Relaxed structures: I-42m Cu2ZnSiTe4(001) on P4/nmm Bi2OS2(001)

2 cells of Cu2ZnSiTe4(001) on 5 of Bi2OS2(001), with [110] along [120]; the film is strained by +5.0% and +5.0% in the plane and −6.4% along its normal. The learned potential PET-MAD placed the film on the substrate, for up to three pairs of terminations. DFT then relaxed up to 6 Å on each side of the interface, with the rest of the substrate held and the rest of the film rigid, and the same atoms of each slab alone.

The interface (40 Bi, 16 Cu, 20 O, 40 S, 8 Si, 32 Te and 8 Zn atoms), relaxed in r2SCAN+rVV10:
164
Lattice="3.9508 7.9017 0 -7.9017 3.9508 0 0 0 61.44" pbc="T T F"
S -3.947 1.98 6.915
S 0.004 1.979 6.915
S -3.947 5.93 6.915
S 0.004 5.93 6.915
S -3.947 9.881 6.915
Bi -5.934 3.952 7.258
Bi -1.984 3.952 7.258
Bi 1.967 3.952 7.258
Bi -1.984 7.903 7.258
Bi 1.967 7.903 7.258
S -5.926 3.952 9.744
S -1.975 3.952 9.744
S 1.976 3.952 9.744
S -1.975 7.903 9.744
S 1.976 7.903 9.744
Bi -3.951 1.975 11.079
Bi 0 1.975 11.079
Bi -3.951 5.926 11.079
Bi 0 5.926 11.079
Bi -3.951 9.877 11.079
O 0 0 12.333
O -1.975 1.975 12.333
O -3.951 3.951 12.333
O 0 3.951 12.333
O -5.926 5.926 12.333
O -1.975 5.926 12.333
O 1.975 5.926 12.333
O -3.951 7.902 12.333
O 0 7.902 12.333
O -1.975 9.877 12.333
Bi -5.926 3.951 13.588
Bi -1.975 3.951 13.588
Bi 1.975 3.951 13.588
Bi -1.975 7.902 13.588
Bi 1.975 7.902 13.588
S -3.951 1.975 14.94
S 0 1.975 14.94
S -3.951 5.926 14.94
S 0 5.926 14.94
S -3.951 9.877 14.94
Bi -3.951 1.975 17.443
Bi 0 1.975 17.443
Bi -3.951 5.926 17.443
Bi 0 5.926 17.443
Bi -3.951 9.877 17.443
S -5.926 3.951 17.805
S -1.975 3.951 17.805
S 1.975 3.951 17.805
S -1.975 7.902 17.805
S 1.975 7.902 17.805
S -3.951 1.975 20.782
S 0 1.975 20.782
S -3.951 5.926 20.782
S 0 5.926 20.782
S -3.951 9.877 20.782
Bi -5.926 3.951 21.144
Bi -1.975 3.951 21.144
Bi 1.975 3.951 21.144
Bi -1.975 7.902 21.144
Bi 1.975 7.902 21.144
S -5.926 3.951 23.647
S -1.975 3.951 23.647
S 1.975 3.951 23.647
S -1.975 7.902 23.647
S 1.975 7.902 23.647
Bi -3.951 1.975 24.999
Bi 0 1.975 24.999
Bi -3.951 5.926 24.999
Bi 0 5.926 24.999
Bi -3.951 9.877 24.999
O 0 0 26.253
O -1.975 1.975 26.253
O -3.951 3.951 26.253
O 0 3.951 26.253
O -5.926 5.926 26.253
O -1.975 5.926 26.253
O 1.975 5.926 26.253
O -3.951 7.902 26.253
O 0 7.902 26.253
O -1.975 9.877 26.253
Bi -5.926 3.951 27.508
Bi -1.975 3.951 27.508
Bi 1.975 3.951 27.508
Bi -1.975 7.902 27.508
Bi 1.975 7.902 27.508
S -3.927 5.887 28.818
S -3.977 9.915 28.82
S -3.901 1.986 28.858
S -0.051 1.965 28.861
S -0.001 5.924 28.866
Bi -3.985 5.951 31.302
S -5.914 7.884 31.34
S -1.99 7.913 31.335
Bi -3.92 9.856 31.304
Bi 0.038 1.967 31.357
Bi -0.004 5.926 31.359
Bi -0.042 9.886 31.354
S -5.928 3.949 31.465
S -1.959 3.958 31.799
S 1.953 7.884 31.795
Cu -2.553 4.639 33.9
Cu 2.521 7.194 33.901
Te 1.775 4.953 34.818
Te -1.818 6.885 34.816
Te 0.116 1.048 34.861
Te -4.102 2.884 34.858
Zn -3.973 7.891 36.24
Zn -1.995 1.965 36.329
Si -5.943 3.941 36.316
Si -0.022 5.919 36.359
Te -0.966 4.014 37.82
Te -4.986 5.845 37.775
Te 0.93 7.819 37.822
Te -2.952 9.937 37.772
Cu 0.969 2.953 39.122
Cu -2.978 4.927 39.12
Cu 2.948 6.902 39.12
Cu -1.006 8.879 39.122
Te -0.102 1.023 40.428
Te -3.897 2.917 40.43
Te 2.03 4.892 40.43
Te -2.077 6.949 40.428
Si -2.001 1.967 41.891
Zn -5.953 3.938 41.898
Zn -0.027 5.914 41.898
Si -3.976 7.893 41.891
Te -1.05 3.858 43.36
Te -4.914 5.993 43.355
Te 1.012 7.968 43.355
Te -3.025 9.784 43.36
Cu 0.972 2.951 44.665
Cu -2.981 4.928 44.667
Cu 2.945 6.903 44.667
Cu -1.003 8.878 44.665
Te 0.054 0.941 45.974
Te -4.053 2.998 45.973
Te 1.874 4.973 45.973
Te -1.921 6.867 45.974
Zn -2.002 1.963 47.442
Si -5.951 3.942 47.435
Si -0.025 5.917 47.435
Zn -3.978 7.889 47.442
Te -0.964 4.017 48.9
Te -5.001 5.833 48.905
Te 0.926 7.809 48.905
Te -2.939 9.943 48.9
Cu 0.969 2.953 50.212
Cu -2.978 4.927 50.209
Cu 2.948 6.902 50.209
Cu -1.006 8.879 50.212
Te -0.09 1.029 51.525
Te -3.899 2.906 51.526
Te 2.028 4.881 51.526
Te -2.066 6.956 51.525
Si -1.998 1.963 52.995
Zn -5.948 3.935 53.047
Zn -0.022 5.911 53.047
Si -3.973 7.889 52.995
Cu 0.967 2.945 54.545
Te -1.25 3.913 54.495
Te -4.717 5.934 54.493
Te 1.209 7.91 54.493
Cu -1.009 8.871 54.545
Te -3.225 9.839 54.495

The strained slab of I-42m Cu2ZnSiTe4(001) alone (16 Cu, 8 Si, 32 Te and 8 Zn atoms), relaxed in r2SCAN+rVV10:
64
Lattice="3.9508 7.9017 0 -7.9017 3.9508 0 0 0 33.6" pbc="T T F"
Cu -2.995 4.936 6.83
Cu 2.932 6.911 6.831
Te 0.179 1.099 6.934
Te -4.177 2.836 6.933
Te 1.749 4.811 6.934
Te -1.796 7.026 6.933
Zn -2.001 1.962 8.409
Si -5.951 3.939 8.448
Si -0.026 5.915 8.448
Zn -3.976 7.889 8.409
Te -0.98 4.019 9.932
Te -4.99 5.831 9.934
Te 0.936 7.806 9.934
Te -2.956 9.945 9.932
Cu 0.965 2.948 11.248
Cu -2.983 4.923 11.245
Cu 2.943 6.898 11.245
Cu -1.01 8.875 11.248
Te -0.106 1.018 12.554
Te -3.901 2.912 12.555
Te 2.025 4.888 12.555
Te -2.082 6.945 12.554
Si -2.005 1.962 14.016
Zn -5.957 3.934 14.023
Zn -0.031 5.909 14.023
Si -3.98 7.889 14.016
Te -1.054 3.854 15.486
Te -4.919 5.988 15.481
Te 1.007 7.964 15.481
Te -3.03 9.78 15.486
Cu 0.968 2.947 16.79
Cu -2.986 4.924 16.793
Cu 2.941 6.899 16.793
Cu -1.007 8.873 16.79
Te 0.05 0.937 18.1
Te -4.057 2.994 18.099
Te 1.869 4.969 18.099
Te -1.925 6.863 18.1
Zn -2.007 1.958 19.568
Si -5.956 3.938 19.561
Si -0.03 5.913 19.561
Zn -3.982 7.885 19.568
Te -0.968 4.013 21.026
Te -5.005 5.829 21.03
Te 0.921 7.805 21.03
Te -2.943 9.939 21.026
Cu 0.965 2.948 22.337
Cu -2.983 4.923 22.335
Cu 2.943 6.898 22.335
Cu -1.01 8.875 22.337
Te -0.094 1.025 23.651
Te -3.903 2.902 23.651
Te 2.023 4.877 23.651
Te -2.07 6.951 23.651
Si -2.002 1.959 25.121
Si -3.978 7.885 25.121
Zn -5.952 3.931 25.173
Zn -0.026 5.906 25.173
Te -1.254 3.909 26.62
Te -4.722 5.93 26.619
Te 1.204 7.906 26.619
Te -3.229 9.835 26.62
Cu 0.962 2.94 26.67
Cu -1.013 8.867 26.67
